Relaxed point defects in CuIr2InSb2Hf3 (Imm2)

Each is one defect in a periodic cell, named by the atoms that it adds and removes. Nearby atoms may have rearranged, and its site needn't be the most stable one. Unless it was free, the lattice is the bulk crystal's, which may come from another functional.

One Cu vacancy (Cu7Hf24In8Ir16Sb16, net moment 1 μB), relaxed in r2SCAN:
71
Lattice="8.8753 0 -6.2727 -17.7505 0 0 0 13.2856 0" pbc="T T T"
Ir -8.875 4.418 -6.203
Ir -4.439 4.408 -6.216
Ir 0 4.408 -6.211
Ir 4.439 4.408 -6.216
Ir -8.875 8.868 -6.203
Ir -4.439 8.878 -6.216
Ir 0 8.877 -6.211
Ir 4.439 8.878 -6.216
In -6.678 0 -4.755
In 6.678 0 -4.755
In -2.231 0 -4.747
In 2.231 0 -4.747
Hf -8.875 2.164 -4.665
Hf -8.875 6.643 -4.738
Hf -4.436 6.643 -4.746
Hf 0 6.643 -4.744
Hf 4.436 6.643 -4.746
Hf -8.875 11.122 -4.665
Hf -4.441 2.175 -4.646
Hf 0 2.177 -4.645
Hf 4.441 2.175 -4.646
Sb -11.095 4.435 -4.649
Sb -6.655 4.435 -4.649
Sb -2.221 4.432 -4.647
Sb 2.221 4.432 -4.647
Sb -11.095 8.85 -4.649
Sb -6.655 8.85 -4.649
Sb -2.221 8.853 -4.647
Sb 2.221 8.853 -4.647
Hf -4.441 11.11 -4.646
Hf 0 11.109 -4.645
Hf 4.441 11.11 -4.646
Cu -11.096 6.643 -3.164
Cu -6.654 6.643 -3.164
Cu -2.218 6.643 -3.166
Cu 2.218 6.643 -3.166
Ir -11.086 2.232 -3.078
Ir -6.664 2.232 -3.078
Ir -2.222 2.225 -3.078
Ir 2.222 2.225 -3.078
Ir -11.086 11.053 -3.078
Ir -6.664 11.053 -3.078
Ir -2.222 11.06 -3.078
Ir 2.222 11.06 -3.078
Hf -11.101 0 -1.601
Hf -6.65 0 -1.601
Hf -2.061 0 -1.564
Hf 2.061 0 -1.564
In -13.316 6.643 -1.626
In -8.875 6.643 -1.623
In -4.435 6.643 -1.626
In 0 6.643 -1.623
Sb -13.326 2.19 -1.509
Sb -8.875 2.203 -1.51
Sb -4.425 2.19 -1.509
Sb 0 2.193 -1.494
Hf -15.535 4.464 -1.514
Hf -11.097 4.464 -1.512
Hf -6.654 4.464 -1.512
Hf -2.216 4.464 -1.514
Hf -15.535 8.822 -1.514
Hf -11.097 8.821 -1.512
Hf -6.654 8.821 -1.512
Hf -2.216 8.822 -1.514
Sb -13.326 11.096 -1.509
Sb -8.875 11.083 -1.51
Sb -4.425 11.096 -1.509
Sb 0 11.093 -1.494
Cu -13.345 0 -0.032
Cu -8.875 0 -0.026
Cu -4.405 0 -0.032
